Relaxed crystal structures

BaAgAs (P63/mmc), relaxed in r2SCAN+rVV10:
{"group": "P6_3/mmc", "cell": {"a": 4.608, "c": 8.907}, "sites": [["Ba", "2a", 0, 0, 0], ["Ag", "2d", "1/3", "2/3", 0.75], ["As", "2c", "1/3", "2/3", 0.25]]}

LiBaAs (P-6m2), relaxed in r2SCAN+rVV10:
{"group": "P-6m2", "cell": {"a": 4.506, "c": 4.571}, "sites": [["Ba", "1a", 0, 0, 0], ["Li", "1f", "2/3", "1/3", 0.5], ["As", "1d", "1/3", "2/3", 0.5]]}

BaMg2As2 (I4/mmm), relaxed in r2SCAN+rVV10:
{"group": "I4/mmm", "cell": {"a": 4.315, "c": 13.711}, "sites": [["Ba", "2a", 0, 0, 0], ["Mg", "4d", 0, 0.5, 0.25], ["As", "4e", 0, 0, 0.3636]]}

BaMg4GeAs2 (P4/mmm), relaxed in r2SCAN+rVV10:
{"group": "P4/mmm", "cell": {"a": 4.377, "c": 10.053}, "sites": [["Ba", "1a", 0, 0, 0], ["Mg", "4i", 0, 0.5, 0.3416], ["Ge", "1b", 0, 0, 0.5], ["As", "2h", 0.5, 0.5, 0.1872]]}

BaAg2As2 (I4/mmm), relaxed in r2SCAN+rVV10:
{"group": "I4/mmm", "cell": {"a": 4.542, "c": 11.202}, "sites": [["Ba", "2a", 0, 0, 0], ["Ag", "4d", 0, 0.5, 0.25], ["As", "4e", 0, 0, 0.3843]]}

BaCu2As4 (I4/mmm), relaxed in r2SCAN+rVV10:
{"group": "I4/mmm", "cell": {"a": 7.08, "c": 6.221}, "sites": [["Ba", "2a", 0, 0, 0], ["Cu", "4d", 0, 0.5, 0.25], ["As", "8j", 0.2524, 0.5, 0]]}

RbBaMg3As3 (P4/nmm), relaxed in r2SCAN+rVV10:
{"group": "P4/nmm", "origin": 2, "cell": {"a": 4.398, "c": 21.851}, "sites": [["Rb", "2c", 0.25, 0.25, 0.4476], ["Ba", "2c", 0.25, 0.25, 0.8454], ["Mg", "2a", 0.75, 0.25, 0], ["Mg", "4f", 0.75, 0.25, 0.3107], ["As", "2c", 0.25, 0.25, 0.0696], ["As", "2c", 0.25, 0.25, 0.2406], ["As", "2c", 0.25, 0.25, 0.6197]]}

BaMg4GeAs2 (P4/mmm), relaxed in r2SCAN:
{"group": "P4/mmm", "cell": {"a": 4.392, "c": 10.105}, "sites": [["Ba", "1a", 0, 0, 0], ["Mg", "4i", 0, 0.5, 0.3421], ["Ge", "1b", 0, 0, 0.5], ["As", "2h", 0.5, 0.5, 0.1887]]}

BaMg4GeAs2 (R-3m), relaxed in r2SCAN+rVV10:
{"group": "R-3m", "cell": {"a": 4.477, "c": 34.16}, "sites": [["Ba", "3b", 0, 0, 0.5], ["Ge", "3a", 0, 0, 0], ["As", "6c", 0, 0, 0.2283], ["Mg", "6c", 0, 0, 0.0811], ["Mg", "6c", 0, 0, 0.3069]]}

BaMg4GeAs2 (P63/mmc), relaxed in r2SCAN+rVV10:
{"group": "P6_3/mmc", "cell": {"a": 4.459, "c": 22.935}, "sites": [["Ba", "2d", "1/3", "2/3", 0.75], ["Ge", "2a", 0, 0, 0], ["As", "4f", "1/3", "2/3", 0.1566], ["Mg", "4e", 0, 0, 0.1209], ["Mg", "4f", "1/3", "2/3", 0.0395]]}

BaMg4SiAs2 (P4/mmm), relaxed in r2SCAN+rVV10:
{"group": "P4/mmm", "cell": {"a": 4.371, "c": 10.042}, "sites": [["Ba", "1a", 0, 0, 0], ["Mg", "4i", 0, 0.5, 0.3421], ["Si", "1b", 0, 0, 0.5], ["As", "2h", 0.5, 0.5, 0.1872]]}

BaMg4SiAs2 (R-3m), relaxed in r2SCAN+rVV10:
{"group": "R-3m", "cell": {"a": 4.47, "c": 34.127}, "sites": [["Ba", "3b", 0, 0, 0.5], ["Si", "3a", 0, 0, 0], ["As", "6c", 0, 0, 0.2284], ["Mg", "6c", 0, 0, 0.0809], ["Mg", "6c", 0, 0, 0.307]]}

BaMg4SiAs2 (P63/mmc), relaxed in r2SCAN+rVV10:
{"group": "P6_3/mmc", "cell": {"a": 4.451, "c": 22.913}, "sites": [["Ba", "2d", "1/3", "2/3", 0.75], ["Si", "2a", 0, 0, 0], ["As", "4f", "1/3", "2/3", 0.1565], ["Mg", "4e", 0, 0, 0.1205], ["Mg", "4f", "1/3", "2/3", 0.0394]]}
